Relaxed point defects in HfO2 (Pnma)

Each is one defect in a periodic cell, named by the atoms that it adds and removes. Nearby atoms may have rearranged, and its site needn't be the most stable one. Unless it was free, the lattice is the bulk crystal's, which may come from another functional.

Co in place of one Hf atom (CoHf31O64, charge -1, atomic moments summing to 2 μB), loosely relaxed in r2SCAN:
96
Lattice="5.541 -6.6335 6.4679 -5.541 -6.6335 6.4679 5.541 -6.6335 -6.4679" pbc="T T T"
O 5.584 -7.598 -4.195
Hf 4.133 -9.128 -3.933
Hf 4.216 -5.799 -3.938
O 7.567 -9.109 -3.763
O 3.542 -7.471 -2.711
O 5.415 -9.196 -2.181
O 2.645 -9.155 -1.022
O 2.646 -5.831 -1.004
Hf 4.233 -10.732 -0.704
Hf 4.173 -7.447 -0.688
O 6.359 -10.787 -0.498
O 0.783 -7.474 -0.48
O 0.783 -4.14 -0.497
O 0.834 -10.871 -0.39
Co 1.661 -12.461 0.483
O 10.252 -12.46 0.533
O 4.783 -12.44 0.462
O 4.843 -9.082 0.466
O 4.767 -5.799 0.498
Hf 6.923 -12.436 0.718
Hf 1.383 -9.173 0.717
Hf 6.958 -9.106 0.662
Hf 1.359 -5.799 0.705
Hf 1.345 -2.422 0.673
O 2.852 -13.978 0.945
O 8.408 -14.171 1.043
O 8.429 -10.743 1.019
O 2.92 -7.503 1.046
O 2.875 -4.174 1.034
O 3.055 -10.656 1.083
O 5.672 -14.132 2.224
O 5.673 -10.818 2.176
O 0.099 -7.438 2.218
O 5.642 -7.442 2.215
O 0.122 -4.175 2.206
O 0.018 -10.654 2.313
Hf 4.071 -12.411 2.467
Hf -1.408 -9.115 2.548
Hf 4.122 -9.135 2.484
Hf -1.402 -5.811 2.518
Hf 4.143 -5.815 2.545
Hf 4.18 -15.782 2.589
O 1.918 -12.418 2.649
O 7.576 -12.45 2.732
O 7.52 -9.12 2.726
O 2.001 -5.82 2.747
O 7.53 -15.772 2.78
O 1.967 -9.111 2.761
O 3.538 -14.071 3.692
O 3.517 -10.793 3.698
O 3.559 -7.473 3.741
O -2.047 -7.436 3.725
O -1.992 -4.171 3.727
O -2.029 -10.776 3.767
Hf 1.387 -14.08 3.883
Hf 6.955 -14.088 3.941
Hf 1.375 -10.783 3.921
Hf 6.911 -10.794 3.908
Hf 1.403 -4.146 3.918
Hf 1.404 -7.461 3.958
O -0.102 -12.447 4.247
O 5.414 -12.439 4.241
O 5.408 -9.183 4.224
O 5.42 -15.799 4.325
O -0.175 -9.025 4.317
O -0.127 -5.823 4.273
O 2.665 -15.721 5.416
O 2.639 -12.407 5.421
O 2.626 -9.145 5.431
O -2.862 -5.745 5.403
O -2.887 -9.099 5.459
O 2.645 -5.835 5.454
Hf 4.162 -10.773 5.732
Hf -1.335 -7.47 5.721
Hf 4.214 -17.465 5.811
Hf 4.174 -14.101 5.751
Hf -1.421 -10.76 5.795
Hf 4.165 -7.449 5.811
O 0.788 -14.068 5.943
O -4.788 -7.462 5.921
O 0.728 -10.76 5.973
O 0.785 -7.466 6.006
O 4.779 -15.763 6.947
O 4.759 -12.433 6.935
O 4.762 -9.137 6.942
O -0.827 -9.094 6.998
Hf 1.372 -12.419 7.146
Hf 1.361 -9.12 7.192
O 2.899 -14.081 7.482
O 2.88 -10.778 7.487
O 0.119 -10.754 8.682
O 1.978 -12.429 9.201
O -2.006 -10.793 10.216
Hf 1.357 -14.112 10.383
Hf 1.417 -10.795 10.441
O -0.123 -12.389 10.732

Co in place of one Hf atom (CoHf31O64, charge +1, atomic moments summing to 1.9 μB), loosely relaxed in r2SCAN:
96
Lattice="5.541 -6.6335 6.4679 -5.541 -6.6335 6.4679 5.541 -6.6335 -6.4679" pbc="T T T"
O 5.554 -7.557 -4.157
Hf 4.125 -9.118 -3.939
O 7.567 -9.072 -3.783
Hf 4.225 -5.805 -3.847
O 3.518 -7.489 -2.665
O 5.396 -9.227 -2.181
O 2.616 -9.231 -0.992
O 2.64 -5.804 -1.011
Hf 4.262 -10.775 -0.774
Hf 4.131 -7.47 -0.649
O 6.379 -10.776 -0.504
O 0.781 -7.484 -0.492
O 0.781 -4.124 -0.492
O 0.795 -10.952 -0.38
Co 1.812 -12.437 0.435
O 4.843 -12.437 0.434
O 10.145 -12.435 0.522
O 4.719 -9.171 0.515
O 4.767 -5.804 0.501
Hf 6.951 -12.436 0.719
Hf 1.337 -9.184 0.696
Hf 6.92 -9.12 0.699
Hf 1.362 -5.804 0.695
Hf 1.339 -2.424 0.694
O 8.44 -14.15 1.027
O 2.918 -13.872 0.961
O 2.918 -11.002 0.962
O 8.435 -10.72 1.023
O 2.881 -7.447 1.038
O 2.882 -4.161 1.038
O 5.672 -14.103 2.214
O 5.672 -10.772 2.213
O 0.117 -7.461 2.183
O 5.643 -7.479 2.215
O 0.116 -4.148 2.183
O 0.015 -10.682 2.308
Hf 4.093 -12.437 2.469
Hf -1.417 -9.124 2.529
Hf -1.412 -5.804 2.494
Hf 4.123 -5.803 2.528
Hf 4.191 -15.781 2.582
Hf 4.191 -9.093 2.582
O 1.925 -12.438 2.724
O 7.594 -12.437 2.742
O 2.026 -9.169 2.686
O 7.518 -15.761 2.76
O 7.517 -9.113 2.761
O 1.98 -5.804 2.752
O 3.56 -14.084 3.702
O 3.56 -10.79 3.703
O 3.519 -7.46 3.727
O -2.013 -7.435 3.699
O -2.013 -4.173 3.699
O -2.023 -10.753 3.801
Hf 1.395 -14.079 3.922
Hf 6.931 -14.076 3.934
Hf 1.394 -10.796 3.921
Hf 6.932 -10.798 3.934
Hf 1.389 -7.485 3.892
Hf 1.387 -4.122 3.89
O 5.435 -12.437 4.247
O 5.42 -15.829 4.327
O -0.105 -12.437 4.299
O -0.146 -9.016 4.288
O 5.421 -9.046 4.327
O -0.136 -5.805 4.265
O -2.881 -5.803 5.311
O 2.654 -15.715 5.415
O 2.615 -12.437 5.418
O 2.656 -9.157 5.417
O -2.923 -9.013 5.475
O 2.713 -5.805 5.495
Hf -1.277 -7.467 5.693
Hf 4.167 -17.407 5.756
Hf 4.166 -14.097 5.755
Hf -1.41 -10.771 5.818
Hf 4.166 -10.777 5.756
Hf 4.169 -7.467 5.756
O 0.736 -14.122 5.98
O 0.737 -10.753 5.98
O 0.84 -7.465 5.966
O -4.745 -7.29 6.085
O 4.779 -15.769 6.931
O 4.756 -12.437 6.931
O 4.781 -9.104 6.931
O -0.821 -9.07 6.983
Hf 1.36 -12.437 7.138
Hf 1.38 -9.121 7.168
O 2.893 -14.102 7.483
O 2.893 -10.773 7.483
O 0.103 -10.761 8.683
O 1.969 -12.437 9.178
O -2.023 -10.78 10.195
Hf 1.398 -14.08 10.409
Hf 1.398 -10.795 10.41
O -0.145 -12.437 10.724

Co in place of one Hf atom (CoHf31O64, charge -3, atomic moments summing to 2 μB), loosely relaxed in r2SCAN:
96
Lattice="5.541 -6.6335 6.4679 -5.541 -6.6335 6.4679 5.541 -6.6335 -6.4679" pbc="T T T"
O 5.549 -7.57 -4.172
Hf 4.122 -9.124 -3.932
Hf 4.214 -5.804 -3.947
O 7.501 -9.133 -3.706
O 3.503 -7.472 -2.71
O 5.373 -9.183 -2.159
O 2.665 -9.172 -1.016
O 2.66 -5.806 -0.985
Hf 4.173 -10.774 -0.723
Hf 4.167 -7.465 -0.698
O 0.753 -10.769 -0.511
O 6.316 -10.783 -0.483
O 0.804 -7.482 -0.48
O 0.805 -4.126 -0.481
O 4.759 -12.437 0.449
O 10.13 -12.437 0.5
O 4.83 -9.084 0.477
O 4.776 -5.804 0.498
Co 1.752 -12.434 0.625
Hf 6.884 -12.437 0.727
Hf 1.374 -9.218 0.688
Hf 6.935 -9.108 0.686
Hf 1.371 -5.803 0.707
Hf 1.374 -2.388 0.688
O 8.394 -14.173 1.024
O 8.393 -10.704 1.022
O 2.924 -7.498 1.043
O 2.923 -4.112 1.042
O 3.053 -14.24 1.116
O 3.053 -10.632 1.115
O 5.679 -14.044 2.175
O 5.68 -10.831 2.174
O 0.119 -7.427 2.216
O 5.661 -7.447 2.226
O 0.12 -4.181 2.215
O 0.007 -10.671 2.298
Hf 4.009 -12.437 2.428
Hf 4.115 -15.738 2.486
Hf -1.418 -9.117 2.538
Hf 4.114 -9.135 2.484
Hf -1.389 -5.804 2.529
Hf 4.166 -5.803 2.546
O 7.582 -12.438 2.727
O 7.511 -9.108 2.75
O 2.023 -5.804 2.73
O 7.51 -15.768 2.752
O 1.909 -12.437 2.769
O 1.959 -9.109 2.763
O 3.519 -14.078 3.705
O 3.52 -10.796 3.705
O -2.001 -7.463 3.694
O 3.555 -7.471 3.74
O -2 -4.144 3.694
O -2.039 -10.77 3.759
Hf 1.38 -14.091 3.905
Hf 6.909 -14.088 3.911
Hf 1.38 -10.784 3.907
Hf 6.909 -10.787 3.909
Hf 1.408 -7.449 3.955
Hf 1.407 -4.159 3.954
O 5.4 -15.675 4.236
O 5.402 -9.2 4.233
O -0.155 -12.438 4.28
O 5.411 -12.437 4.268
O -0.169 -9.057 4.31
O -0.105 -5.805 4.252
O -2.815 -5.802 5.322
O 2.642 -15.736 5.426
O 2.641 -9.139 5.425
O 2.576 -5.805 5.404
O 2.687 -12.436 5.461
O -2.876 -9.068 5.453
Hf 4.185 -14.098 5.728
Hf 4.185 -10.777 5.728
Hf -1.368 -7.468 5.745
Hf 4.188 -17.435 5.806
Hf -1.374 -10.777 5.771
Hf 4.187 -7.439 5.806
O 0.784 -14.07 5.95
O 0.783 -10.805 5.951
O -4.788 -7.472 5.955
O 0.775 -7.459 5.986
O 4.783 -12.437 6.943
O -0.712 -9.157 6.946
O 4.759 -15.741 6.954
O 4.76 -9.134 6.952
Hf 1.39 -12.437 7.161
Hf 1.393 -9.134 7.156
O 2.896 -14.091 7.482
O 2.896 -10.781 7.482
O 0.12 -10.792 8.694
O 1.995 -12.437 9.193
O -1.986 -10.77 10.208
Hf 1.405 -14.074 10.441
Hf 1.407 -10.801 10.443
O -0.123 -12.436 10.727

Co in place of one Hf atom (CoHf31O64, charge -2, atomic moments summing to 2.9 μB), loosely relaxed in r2SCAN:
96
Lattice="5.541 -6.6335 6.4679 -5.541 -6.6335 6.4679 5.541 -6.6335 -6.4679" pbc="T T T"
O 5.563 -7.578 -4.18
Hf 4.136 -9.125 -3.924
Hf 4.194 -5.804 -3.95
O 7.508 -9.133 -3.707
O 3.514 -7.466 -2.714
O 5.387 -9.185 -2.163
O 2.658 -9.149 -1.025
O 2.656 -5.804 -0.988
Hf 4.182 -10.769 -0.708
Hf 4.161 -7.465 -0.695
O 0.773 -10.769 -0.504
O 6.329 -10.791 -0.481
O 0.79 -7.469 -0.486
O 0.79 -4.138 -0.487
Co 1.516 -12.437 0.53
O 4.764 -12.437 0.479
O 10.26 -12.437 0.52
O 4.825 -9.089 0.475
O 4.767 -5.804 0.498
Hf 6.901 -12.437 0.727
Hf 1.377 -9.18 0.695
Hf 6.934 -9.111 0.685
Hf 1.364 -5.804 0.707
Hf 1.377 -2.427 0.694
O 8.418 -14.132 1.032
O 8.418 -10.743 1.031
O 2.911 -7.502 1.039
O 2.91 -4.105 1.038
O 3.017 -14.226 1.089
O 3.018 -10.648 1.089
O 5.672 -14.072 2.187
O 5.672 -10.802 2.187
O 5.661 -7.451 2.219
O 0.117 -7.428 2.213
O 0.117 -4.18 2.213
O 0.022 -10.663 2.287
Hf 4.118 -15.738 2.486
Hf 4.049 -12.437 2.469
Hf -1.405 -9.116 2.544
Hf 4.118 -9.135 2.487
Hf -1.394 -5.804 2.532
Hf 4.166 -5.804 2.553
O 7.523 -15.762 2.743
O 1.917 -12.438 2.683
O 7.563 -12.437 2.74
O 7.524 -9.113 2.743
O 2.021 -5.804 2.736
O 1.967 -9.108 2.761
O 3.515 -14.08 3.703
O 3.515 -10.794 3.703
O -2.007 -7.453 3.714
O 3.553 -7.469 3.738
O -2.006 -4.154 3.714
O -2.027 -10.775 3.754
Hf 1.375 -14.087 3.896
Hf 6.917 -14.093 3.918
Hf 1.376 -10.788 3.896
Hf 6.917 -10.782 3.917
Hf 1.404 -7.456 3.947
Hf 1.404 -4.152 3.947
O 5.405 -15.702 4.244
O 5.405 -9.172 4.243
O -0.132 -12.437 4.252
O 5.399 -12.437 4.25
O -0.154 -9.056 4.305
O -0.104 -5.804 4.259
O 2.65 -15.744 5.435
O 2.667 -12.437 5.438
O -2.883 -9.092 5.443
O 2.65 -9.131 5.436
O -2.81 -5.803 5.419
O 2.638 -5.804 5.443
Hf 4.173 -14.099 5.736
Hf 4.173 -10.776 5.736
Hf 4.189 -17.434 5.803
Hf -1.38 -10.777 5.773
Hf -1.358 -7.473 5.759
Hf 4.189 -7.441 5.803
O 0.779 -14.073 5.947
O 0.779 -10.801 5.948
O -4.768 -7.471 5.964
O 0.789 -7.45 5.988
O 4.77 -12.437 6.942
O -0.717 -9.152 6.943
O 4.762 -15.741 6.953
O 4.762 -9.133 6.953
Hf 1.381 -12.437 7.159
Hf 1.392 -9.13 7.153
O 2.89 -14.086 7.484
O 2.891 -10.788 7.484
O 0.12 -10.789 8.687
O 1.991 -12.437 9.209
O -1.987 -10.772 10.206
Hf 1.399 -14.093 10.421
Hf 1.4 -10.783 10.422
O -0.12 -12.437 10.737

Co in place of one Hf atom (CoHf31O64, atomic moments summing to 1 μB), loosely relaxed in r2SCAN:
96
Lattice="5.541 -6.6335 6.4679 -5.541 -6.6335 6.4679 5.541 -6.6335 -6.4679" pbc="T T T"
O 5.575 -7.592 -4.158
Hf 4.131 -9.121 -3.933
Hf 4.239 -5.804 -3.915
O 7.57 -9.095 -3.769
O 3.527 -7.474 -2.692
O 5.391 -9.223 -2.169
O 2.642 -9.177 -0.998
O 2.638 -5.803 -1.017
Hf 4.244 -10.764 -0.757
Hf 4.132 -7.471 -0.666
O 6.357 -10.776 -0.488
O 0.781 -7.477 -0.492
O 0.78 -4.13 -0.492
O 0.815 -10.891 -0.439
Co 1.709 -12.437 0.423
O 4.819 -12.438 0.448
O 4.72 -9.158 0.524
O 4.768 -5.804 0.496
O 10.265 -12.437 0.55
Hf 6.95 -12.437 0.709
Hf 1.352 -9.18 0.695
Hf 6.921 -9.123 0.702
Hf 1.362 -5.804 0.701
Hf 1.352 -2.427 0.695
O 2.879 -13.908 0.945
O 2.88 -10.966 0.946
O 8.422 -14.165 1.031
O 8.422 -10.708 1.03
O 2.886 -7.438 1.039
O 2.886 -4.168 1.039
O 5.666 -14.117 2.214
O 5.665 -10.758 2.214
O 5.646 -7.474 2.212
O 0.114 -7.449 2.203
O 0.114 -4.159 2.202
O 0.034 -10.649 2.309
Hf 4.072 -12.437 2.461
Hf -1.411 -9.12 2.534
Hf -1.402 -5.804 2.501
Hf 4.125 -5.803 2.53
Hf 4.186 -15.787 2.589
Hf 4.186 -9.087 2.59
O 1.919 -12.438 2.698
O 7.585 -12.437 2.728
O 2.03 -9.146 2.699
O 7.521 -15.763 2.763
O 7.521 -9.113 2.763
O 1.984 -5.804 2.757
O 3.549 -14.082 3.694
O 3.548 -10.793 3.695
O -2.018 -7.431 3.713
O 3.537 -7.449 3.747
O -2.018 -4.177 3.713
O -2.013 -10.767 3.776
Hf 1.39 -14.088 3.919
Hf 6.94 -14.076 3.928
Hf 1.389 -10.787 3.918
Hf 6.94 -10.799 3.928
Hf 1.401 -7.475 3.92
Hf 1.401 -4.133 3.92
O 5.429 -12.437 4.235
O 5.422 -15.808 4.319
O -0.099 -12.437 4.272
O 5.422 -9.068 4.319
O -0.15 -9.019 4.298
O -0.138 -5.804 4.277
O -2.899 -5.804 5.336
O 2.641 -15.715 5.413
O 2.62 -12.438 5.419
O 2.642 -9.159 5.414
O -2.899 -9.064 5.469
O 2.675 -5.803 5.473
Hf 4.164 -14.105 5.749
Hf 4.165 -10.769 5.75
Hf -1.297 -7.478 5.711
Hf 4.185 -17.453 5.809
Hf -1.408 -10.771 5.802
Hf 4.185 -7.422 5.81
O 0.736 -14.117 5.977
O 0.737 -10.758 5.977
O 0.817 -7.464 5.98
O -4.726 -7.35 6.03
O 4.784 -15.766 6.935
O 4.755 -12.438 6.93
O 4.784 -9.108 6.936
O -0.82 -9.083 6.991
Hf 1.362 -12.437 7.134
Hf 1.38 -9.118 7.169
O 2.894 -14.102 7.483
O 2.894 -10.773 7.482
O 0.105 -10.766 8.68
O 1.975 -12.438 9.177
O -2.004 -10.792 10.214
Hf 1.395 -14.086 10.401
Hf 1.395 -10.789 10.4
O -0.126 -12.437 10.72

Nb in place of one Hf atom (Hf31NbO64, charge -1, atomic moments summing to 1.8 μB), loosely relaxed in r2SCAN:
96
Lattice="5.541 -6.6335 6.4679 -5.541 -6.6335 6.4679 5.541 -6.6335 -6.4679" pbc="T T T"
O 5.554 -7.558 -4.142
Hf 4.137 -9.113 -3.927
Hf 4.17 -5.804 -3.923
O 7.515 -9.116 -3.72
O 3.506 -7.468 -2.701
O 5.385 -9.205 -2.16
O 2.667 -9.137 -1.015
O 2.644 -5.803 -0.987
Hf 4.214 -10.761 -0.737
Hf 4.152 -7.464 -0.687
O 0.773 -10.753 -0.553
O 6.351 -10.791 -0.489
O 0.78 -7.468 -0.487
O 0.78 -4.14 -0.486
O 4.784 -12.438 0.462
O 10.34 -12.437 0.544
O 4.804 -9.114 0.488
O 4.766 -5.804 0.506
Nb 1.549 -12.437 0.575
Hf 6.919 -12.438 0.723
Hf 1.382 -9.155 0.684
Hf 6.93 -9.12 0.686
Hf 1.357 -5.804 0.711
Hf 1.382 -2.452 0.683
O 2.98 -14.154 1.049
O 8.438 -14.1 1.038
O 8.438 -10.774 1.037
O 2.899 -7.488 1.043
O 2.899 -4.119 1.043
O 2.981 -10.722 1.051
O 5.663 -14.064 2.195
O 5.663 -10.811 2.195
O 5.654 -7.467 2.208
O 0.125 -7.434 2.204
O 0.124 -4.174 2.204
O 0.013 -10.682 2.325
Hf 4.128 -15.736 2.51
Hf 4.092 -12.437 2.481
Hf -1.405 -9.126 2.54
Hf 4.129 -9.137 2.511
Hf -1.402 -5.804 2.523
Hf 4.15 -5.804 2.548
O 7.522 -15.744 2.731
O 1.975 -9.126 2.748
O 7.522 -9.131 2.731
O 2.013 -5.803 2.747
O 1.918 -12.437 2.751
O 7.553 -12.437 2.751
O 3.521 -14.08 3.711
O 3.521 -10.795 3.712
O -2.015 -7.459 3.697
O 3.547 -7.474 3.731
O -2.015 -4.148 3.697
O -2.035 -10.773 3.766
Hf 1.373 -14.092 3.925
Hf 6.917 -14.087 3.928
Hf 1.373 -10.782 3.925
Hf 6.917 -10.788 3.929
Hf 1.403 -7.463 3.928
Hf 1.403 -4.144 3.929
O 5.405 -15.709 4.24
O 5.405 -9.166 4.24
O -0.155 -12.437 4.291
O 5.404 -12.438 4.258
O -0.156 -9.037 4.307
O -0.121 -5.804 4.262
O 2.658 -15.749 5.44
O 2.651 -12.438 5.442
O 2.659 -9.126 5.44
O -2.784 -5.805 5.369
O -2.875 -9.105 5.451
O 2.683 -5.803 5.46
Hf 4.168 -14.102 5.748
Hf 4.169 -10.773 5.748
Hf -1.327 -7.48 5.73
Hf 4.179 -17.433 5.79
Hf -1.389 -10.778 5.78
Hf 4.178 -7.442 5.791
O -4.769 -7.488 5.915
O 0.769 -14.093 5.963
O 0.77 -10.782 5.964
O 0.811 -7.449 5.978
O 4.763 -12.438 6.945
O 4.771 -15.756 6.957
O -0.737 -9.127 6.955
O 4.772 -9.118 6.957
Hf 1.376 -12.438 7.148
Hf 1.388 -9.12 7.153
O 2.889 -14.095 7.484
O 2.889 -10.779 7.484
O 0.112 -10.774 8.675
O 1.98 -12.437 9.19
O -1.993 -10.767 10.198
Hf 1.39 -14.108 10.372
Hf 1.389 -10.766 10.372
O -0.129 -12.437 10.726

Nb in place of one Hf atom (Hf31NbO64, charge -3, atomic moments summing to 1.8 μB), loosely relaxed in r2SCAN:
96
Lattice="5.541 -6.6335 6.4679 -5.541 -6.6335 6.4679 5.541 -6.6335 -6.4679" pbc="T T T"
O 5.554 -7.56 -4.137
Hf 4.13 -9.12 -3.938
Hf 4.162 -5.802 -3.928
O 7.508 -9.122 -3.722
O 3.494 -7.472 -2.705
O 5.363 -9.203 -2.153
O 2.673 -9.135 -1.01
O 2.656 -5.804 -0.973
Hf 4.222 -10.757 -0.756
Hf 4.16 -7.459 -0.7
O 0.779 -10.753 -0.56
O 6.355 -10.79 -0.49
O 0.792 -7.466 -0.495
O 0.79 -4.141 -0.494
O 4.784 -12.438 0.455
O 4.818 -9.111 0.488
O 4.782 -5.805 0.516
Nb 1.561 -12.436 0.58
O 10.335 -12.435 0.554
Hf 6.914 -12.437 0.733
Hf 1.4 -9.15 0.679
Hf 6.94 -9.117 0.687
Hf 1.366 -5.804 0.715
Hf 1.393 -2.456 0.686
O 8.455 -14.104 1.047
O 2.924 -4.108 1.049
O 3 -14.167 1.063
O 8.46 -10.763 1.053
O 3.001 -10.709 1.057
O 2.928 -7.493 1.054
O 5.663 -14.055 2.19
O 5.661 -10.82 2.192
O 5.653 -7.471 2.218
O 0.125 -7.418 2.211
O 0.124 -4.181 2.213
O 0.01 -10.686 2.336
Hf 4.12 -15.739 2.495
Hf 4.065 -12.437 2.453
Hf -1.414 -9.123 2.525
Hf 4.123 -9.134 2.498
Hf -1.403 -5.803 2.506
Hf 4.153 -5.806 2.542
O 7.516 -15.745 2.724
O 7.55 -12.436 2.746
O 1.967 -9.121 2.741
O 7.514 -9.13 2.728
O 2.018 -5.802 2.737
O 1.905 -12.437 2.753
O 3.504 -14.082 3.708
O 3.504 -10.793 3.707
O -2.024 -7.459 3.696
O 3.539 -7.472 3.744
O -2.029 -4.149 3.701
O -2.048 -10.768 3.769
Hf 1.36 -14.098 3.926
Hf 6.901 -14.083 3.922
Hf 1.361 -10.776 3.926
Hf 6.899 -10.792 3.923
Hf 1.391 -7.458 3.928
Hf 1.397 -4.15 3.934
O 5.386 -15.696 4.244
O 5.385 -9.179 4.246
O -0.187 -12.442 4.306
O 5.375 -12.439 4.277
O -0.177 -9.036 4.31
O -0.138 -5.801 4.267
O 2.661 -15.75 5.447
O 2.652 -12.439 5.445
O 2.659 -9.133 5.448
O -2.776 -5.812 5.377
O -2.876 -9.095 5.455
O 2.679 -5.797 5.473
Hf 4.182 -14.098 5.727
Hf 4.179 -10.778 5.727
Hf -1.32 -7.486 5.711
Hf 4.18 -17.43 5.791
Hf -1.384 -10.784 5.771
Hf 4.176 -7.443 5.792
O -4.771 -7.488 5.913
O 0.778 -14.092 5.958
O 0.774 -10.784 5.956
O 0.816 -7.449 5.974
O 4.776 -12.438 6.943
O 4.791 -15.754 6.963
O -0.724 -9.128 6.953
O 4.782 -9.122 6.963
Hf 1.392 -12.436 7.148
Hf 1.397 -9.124 7.153
O 2.918 -14.097 7.491
O 2.915 -10.785 7.492
O 0.115 -10.77 8.68
O 1.975 -12.44 9.188
O -1.997 -10.769 10.207
Hf 1.382 -14.112 10.377
Hf 1.377 -10.766 10.367
O -0.14 -12.437 10.732

Nb in place of one Hf atom (Hf31NbO64, charge -2, atomic moments summing to 1 μB), loosely relaxed in r2SCAN:
96
Lattice="5.541 -6.6335 6.4679 -5.541 -6.6335 6.4679 5.541 -6.6335 -6.4679" pbc="T T T"
O 5.54 -7.548 -4.124
Hf 4.133 -9.116 -3.927
Hf 4.163 -5.804 -3.918
O 7.505 -9.11 -3.72
O 3.492 -7.474 -2.691
O 5.372 -9.209 -2.154
O 2.678 -9.152 -1.003
O 2.646 -5.804 -0.973
Hf 4.228 -10.762 -0.747
Hf 4.157 -7.459 -0.689
O 0.775 -10.76 -0.565
O 6.361 -10.789 -0.49
O 0.788 -7.473 -0.487
O 0.788 -4.133 -0.485
O 4.801 -12.437 0.457
O 10.338 -12.436 0.549
O 4.815 -9.112 0.487
O 4.774 -5.804 0.513
Nb 1.562 -12.436 0.583
Hf 6.924 -12.437 0.731
Hf 1.398 -9.17 0.68
Hf 6.937 -9.119 0.689
Hf 1.358 -5.803 0.715
Hf 1.398 -2.434 0.679
O 8.446 -14.098 1.045
O 8.447 -10.774 1.046
O 3.014 -14.151 1.072
O 3.014 -10.723 1.071
O 2.916 -7.492 1.053
O 2.916 -4.114 1.053
O 5.672 -14.062 2.189
O 5.672 -10.812 2.189
O 5.653 -7.469 2.213
O 0.124 -7.421 2.212
O 0.122 -4.183 2.214
O -0.001 -10.694 2.345
Hf 4.121 -15.731 2.498
Hf 4.072 -12.436 2.45
Hf -1.407 -9.124 2.538
Hf 4.123 -9.14 2.5
Hf -1.4 -5.803 2.517
Hf 4.147 -5.803 2.543
O 7.521 -15.745 2.73
O 1.966 -9.13 2.747
O 7.521 -9.129 2.73
O 2.016 -5.803 2.745
O 1.905 -12.436 2.754
O 7.555 -12.436 2.754
O 3.516 -14.075 3.711
O 3.516 -10.797 3.712
O -2.02 -7.454 3.697
O 3.543 -7.477 3.734
O -2.022 -4.153 3.7
O -2.049 -10.765 3.778
Hf 1.368 -14.088 3.93
Hf 6.905 -14.082 3.926
Hf 1.367 -10.785 3.93
Hf 6.905 -10.791 3.928
Hf 1.401 -7.464 3.928
Hf 1.403 -4.143 3.929
O 5.396 -15.698 4.242
O 5.396 -9.177 4.243
O -0.185 -12.438 4.316
O 5.401 -12.436 4.267
O -0.167 -9.032 4.312
O -0.128 -5.803 4.271
O 2.664 -15.748 5.447
O 2.65 -12.436 5.445
O 2.664 -9.127 5.446
O -2.766 -5.808 5.387
O -2.865 -9.085 5.463
O 2.683 -5.803 5.463
Hf 4.176 -14.103 5.739
Hf 4.177 -10.772 5.739
Hf -1.314 -7.478 5.72
Hf 4.179 -17.434 5.788
Hf -1.385 -10.782 5.779
Hf 4.178 -7.44 5.79
O -4.77 -7.479 5.903
O 0.775 -14.094 5.964
O 0.774 -10.78 5.964
O 0.821 -7.451 5.977
O 4.77 -12.437 6.943
O 4.783 -15.762 6.965
O -0.726 -9.127 6.953
O 4.782 -9.112 6.966
Hf 1.384 -12.437 7.147
Hf 1.394 -9.12 7.157
O 2.904 -14.095 7.488
O 2.904 -10.779 7.488
O 0.112 -10.769 8.677
O 1.977 -12.437 9.187
O -1.998 -10.762 10.2
Hf 1.383 -14.107 10.369
Hf 1.38 -10.767 10.367
O -0.144 -12.434 10.725

Nb in place of one Hf atom (Hf31NbO64, atomic moments summing to 0.9 μB), loosely relaxed in r2SCAN:
96
Lattice="5.541 -6.6335 6.4679 -5.541 -6.6335 6.4679 5.541 -6.6335 -6.4679" pbc="T T T"
O 5.567 -7.564 -4.157
Hf 4.136 -9.127 -3.929
Hf 4.17 -5.832 -3.925
O 7.524 -9.115 -3.732
O 3.513 -7.47 -2.704
O 5.384 -9.205 -2.165
O 2.651 -9.133 -1.005
O 2.646 -5.772 -1.017
Hf 4.205 -10.758 -0.732
Hf 4.141 -7.463 -0.682
O 0.754 -10.752 -0.526
O 6.345 -10.787 -0.487
O 0.778 -7.446 -0.498
O 0.774 -4.131 -0.49
O 4.781 -12.432 0.464
O 10.35 -12.447 0.533
O 4.769 -9.125 0.502
O 4.765 -5.799 0.495
Nb 1.468 -12.351 0.613
Hf 6.924 -12.439 0.711
Hf 1.364 -9.094 0.699
Hf 6.918 -9.118 0.691
Hf 1.364 -5.782 0.701
Hf 1.375 -2.448 0.688
O 2.921 -14.094 1.01
O 8.441 -14.097 1.033
O 2.926 -10.798 1.033
O 8.446 -10.765 1.03
O 2.882 -7.449 1.028
O 2.896 -4.124 1.036
O 5.661 -14.07 2.191
O 5.669 -10.788 2.207
O 0.132 -10.728 2.203
O 0.132 -7.458 2.193
O 5.657 -7.468 2.205
O 0.111 -4.167 2.203
Hf 4.133 -15.746 2.522
Hf 4.124 -12.435 2.499
Hf -1.397 -9.127 2.523
Hf 4.157 -9.121 2.544
Hf -1.406 -5.804 2.519
Hf 4.141 -5.795 2.538
O 7.522 -15.746 2.732
O 1.946 -12.457 2.72
O 7.556 -12.435 2.743
O 2.014 -9.119 2.733
O 7.535 -9.124 2.735
O 1.999 -5.799 2.747
O 3.527 -14.081 3.704
O -1.985 -10.776 3.722
O 3.535 -10.793 3.714
O -2.002 -7.459 3.705
O 3.549 -7.457 3.729
O -2.027 -4.161 3.717
Hf 1.376 -14.105 3.929
Hf 6.918 -14.084 3.923
Hf 1.395 -10.782 3.922
Hf 6.947 -10.784 3.934
Hf 1.406 -7.469 3.92
Hf 1.39 -4.141 3.922
O 5.406 -15.723 4.247
O -0.123 -12.428 4.261
O 5.414 -12.433 4.253
O -0.121 -9.09 4.259
O 5.417 -9.124 4.264
O -0.131 -5.803 4.261
O 2.647 -15.735 5.433
O 2.636 -12.435 5.427
O -2.884 -9.119 5.435
O 2.656 -9.125 5.431
O -2.865 -5.818 5.414
O 2.689 -5.802 5.468
Hf 4.164 -14.09 5.745
Hf -1.339 -7.47 5.742
Hf 4.155 -17.416 5.776
Hf -1.381 -10.774 5.77
Hf 4.171 -10.77 5.757
Hf 4.182 -7.448 5.78
O 0.753 -14.099 5.966
O 0.77 -10.775 5.966
O 0.799 -7.455 5.965
O -4.745 -7.443 5.953
O 4.766 -15.74 6.944
O 4.76 -12.433 6.945
O -0.761 -9.112 6.952
O 4.774 -9.111 6.95
Hf 1.37 -12.436 7.147
Hf 1.382 -9.117 7.15
O 2.885 -14.088 7.481
O 2.893 -10.771 7.487
O 0.107 -10.767 8.671
O 1.98 -12.435 9.192
O -2.003 -10.768 10.197
Hf 1.397 -14.097 10.377
Hf 1.378 -10.764 10.372
O -0.128 -12.429 10.724
